Relaxed point defects in CdZn2Te3 (Imm2)

Each is one defect in a periodic cell, named by the atoms that it adds and removes. Nearby atoms may have rearranged, and its site needn't be the most stable one. Unless it was free, the lattice is the bulk crystal's, which may come from another functional.

One Cd vacancy (Cd11Te36Zn24), relaxed in r2SCAN+rVV10:
71
Lattice="0 0 -12.4788 -13.1571 0 -12.4788 0 13.2043 -12.4788" pbc="T T T"
Te -10.974 8.928 -29.575
Cd -10.976 6.602 -27.977
Zn -11.073 10.973 -27.881
Zn -6.579 10.978 -27.932
Te -8.79 10.914 -26.47
Te -4.367 10.914 -26.47
Te -8.769 6.602 -26.236
Zn -8.785 4.359 -24.835
Zn -8.785 8.846 -24.835
Zn -4.372 8.846 -24.835
Te -10.977 4.284 -23.354
Te -10.977 8.92 -23.354
Te -6.579 8.904 -23.352
Zn -10.981 2.127 -21.785
Cd -10.969 6.602 -21.755
Zn -10.981 11.077 -21.785
Zn -2.176 11.077 -21.785
Cd -6.579 6.602 -21.719
Zn -6.579 10.987 -21.729
Te -8.789 2.286 -20.263
Te -8.789 10.919 -20.263
Te -4.368 10.919 -20.263
Te 0 10.899 -20.244
Te -8.786 6.602 -19.979
Te -4.371 6.602 -19.979
Cd -8.789 0 -18.613
Zn -8.793 4.343 -18.602
Zn -4.364 4.343 -18.602
Zn 0 8.844 -18.592
Zn -8.793 8.861 -18.602
Zn -4.364 8.861 -18.602
Te -10.974 4.276 -17.096
Te -6.579 4.277 -17.128
Te -2.183 4.276 -17.096
Te -6.579 8.927 -17.128
Te -2.183 8.928 -17.096
Te -6.579 0 -16.873
Te -10.968 0 -16.85
Zn -6.579 2.226 -15.454
Cd -6.579 6.602 -15.518
Cd -2.181 6.602 -15.499
Zn -11.073 2.231 -15.402
Zn -2.084 2.231 -15.402
Zn -2.084 10.973 -15.402
Te -8.79 2.291 -13.991
Te -4.367 2.291 -13.991
Te 0 2.105 -13.84
Te -4.388 6.602 -13.758
Te 0 11.1 -13.84
Te 0 6.602 -13.744
Zn 0 4.292 -12.422
Zn -4.372 4.359 -12.357
Zn 0 8.912 -12.422
Cd -8.895 0 -12.317
Cd -4.262 0 -12.317
Te -6.579 4.3 -10.874
Te -2.18 4.284 -10.875
Te -2.18 8.92 -10.875
Te -11.234 0 -10.79
Te -1.923 0 -10.79
Te -6.579 0 -10.673
Zn -2.176 2.127 -9.306
Zn -6.579 2.217 -9.251
Cd -2.188 6.602 -9.277
Te -4.368 2.286 -7.784
Te 0 2.305 -7.765
Te 0 6.602 -7.51
Cd -4.368 0 -6.134
Cd 0 0 -6.135
Zn 0 4.361 -6.114
Te -2.189 0 -4.371
